Relaxed structures: Zr4AlC3

One point defect at a time was put into Zr4AlC3: C vacancy (site 1 of 2); C interstitial. The perfect cell has 48 atoms. Its lattice was held, and the atoms relaxed.

Zr4AlC3 (P63/mmc), relaxed in r2SCAN+SOC:
{"group": "P6_3/mmc", "cell": {"a": 3.34, "c": 25.308}, "sites": [["Al", "2d", "1/3", "2/3", 0.75], ["C", "2a", 0, 0, 0], ["C", "4f", "1/3", "2/3", 0.11], ["Zr", "4e", 0, 0, 0.1562], ["Zr", "4f", "1/3", "2/3", 0.5519]]}

A neutral C vacancy (site 1 of 2) in Zr4AlC3 (P63/mmc), 48-atom cell, relaxed in r2SCAN:
{"group": "P-31m", "cell": {"a": 5.785, "c": 25.306}, "sites": [["Al", "6k", 0, 0.3281, 0.2501], ["C", "1b", 0, 0, 0.5], ["C", "2c", "1/3", "2/3", 0], ["C", "2d", "1/3", "2/3", 0.5], ["C", "6k", 0, 0.3338, 0.61], ["C", "6k", 0, 0.3356, 0.8912], ["Zr", "2e", 0, 0, 0.1555], ["Zr", "2e", 0, 0, 0.3443], ["Zr", "4h", "1/3", "2/3", 0.1579], ["Zr", "4h", "1/3", "2/3", 0.3437], ["Zr", "6k", 0, 0.3334, 0.4481], ["Zr", "6k", 0, 0.3469, 0.0545]]}

A neutral C vacancy (site 1 of 2) in Zr4AlC3 (P63/mmc), 48-atom cell, relaxed in PBEsol:
{"group": "P-31m", "cell": {"a": 5.737, "c": 25.124}, "sites": [["Al", "6k", 0, 0.3296, 0.2502], ["C", "1b", 0, 0, 0.5], ["C", "2c", "1/3", "2/3", 0], ["C", "2d", "1/3", "2/3", 0.5], ["C", "6k", 0, 0.3336, 0.6097], ["C", "6k", 0, 0.3353, 0.8915], ["Zr", "2e", 0, 0, 0.1555], ["Zr", "2e", 0, 0, 0.3445], ["Zr", "4h", "1/3", "2/3", 0.1574], ["Zr", "4h", "1/3", "2/3", 0.3441], ["Zr", "6k", 0, 0.3334, 0.4482], ["Zr", "6k", 0, 0.3455, 0.0543]]}

A neutral C vacancy (site 1 of 2) in Zr4AlC3 (P63/mmc), 48-atom cell, relaxed in r2SCAN+SOC:
{"group": "P-31m", "cell": {"a": 5.785, "c": 25.308}, "sites": [["Al", "6k", 0, 0.3281, 0.2501], ["C", "1b", 0, 0, 0.5], ["C", "2c", "1/3", "2/3", 0], ["C", "2d", "1/3", "2/3", 0.5], ["C", "6k", 0, 0.3338, 0.61], ["C", "6k", 0, 0.3356, 0.8912], ["Zr", "2e", 0, 0, 0.1556], ["Zr", "2e", 0, 0, 0.3443], ["Zr", "4h", "1/3", "2/3", 0.1579], ["Zr", "4h", "1/3", "2/3", 0.3437], ["Zr", "6k", 0, 0.3334, 0.4481], ["Zr", "6k", 0, 0.347, 0.0545]]}

A neutral C interstitial in Zr4AlC3 (P63/mmc), 48-atom cell, relaxed in r2SCAN:
{"group": "P-62m", "cell": {"a": 5.785, "c": 25.306}, "sites": [["Al", "3f", 0, 0.3544, 0], ["Al", "3g", 0, 0.6658, 0.5], ["C", "1a", 0, 0, 0], ["C", "2e", 0, 0, 0.25], ["C", "4h", "1/3", "2/3", 0.2507], ["C", "6i", 0, 0.3332, 0.3604], ["C", "6i", 0, 0.665, 0.1407], ["Zr", "2e", 0, 0, 0.0894], ["Zr", "2e", 0, 0, 0.4065], ["Zr", "4h", "1/3", "2/3", 0.0958], ["Zr", "4h", "1/3", "2/3", 0.4066], ["Zr", "6i", 0, 0.3325, 0.1984], ["Zr", "6i", 0, 0.6663, 0.3023]]}

A neutral C interstitial in Zr4AlC3 (P63/mmc), 48-atom cell, relaxed in PBEsol:
{"group": "P-62m", "cell": {"a": 5.737, "c": 25.124}, "sites": [["Al", "3f", 0, 0.3568, 0], ["Al", "3g", 0, 0.6659, 0.5], ["C", "1a", 0, 0, 0], ["C", "2e", 0, 0, 0.2499], ["C", "4h", "1/3", "2/3", 0.2505], ["C", "6i", 0, 0.3332, 0.3599], ["C", "6i", 0, 0.6651, 0.1409], ["Zr", "2e", 0, 0, 0.0899], ["Zr", "2e", 0, 0, 0.4061], ["Zr", "4h", "1/3", "2/3", 0.0958], ["Zr", "4h", "1/3", "2/3", 0.4062], ["Zr", "6i", 0, 0.3327, 0.1984], ["Zr", "6i", 0, 0.6663, 0.3022]]}

A neutral C interstitial in Zr4AlC3 (P63/mmc), 48-atom cell, relaxed in r2SCAN+SOC:
{"group": "P-62m", "cell": {"a": 5.785, "c": 25.308}, "sites": [["Al", "3f", 0, 0.3544, 0], ["Al", "3g", 0, 0.6653, 0.5], ["C", "1a", 0, 0, 0], ["C", "2e", 0, 0, 0.25], ["C", "4h", "1/3", "2/3", 0.2506], ["C", "6i", 0, 0.3331, 0.3603], ["C", "6i", 0, 0.665, 0.1407], ["Zr", "2e", 0, 0, 0.0894], ["Zr", "2e", 0, 0, 0.4065], ["Zr", "4h", "1/3", "2/3", 0.0958], ["Zr", "4h", "1/3", "2/3", 0.4066], ["Zr", "6i", 0, 0.3325, 0.1984], ["Zr", "6i", 0, 0.6663, 0.3023]]}
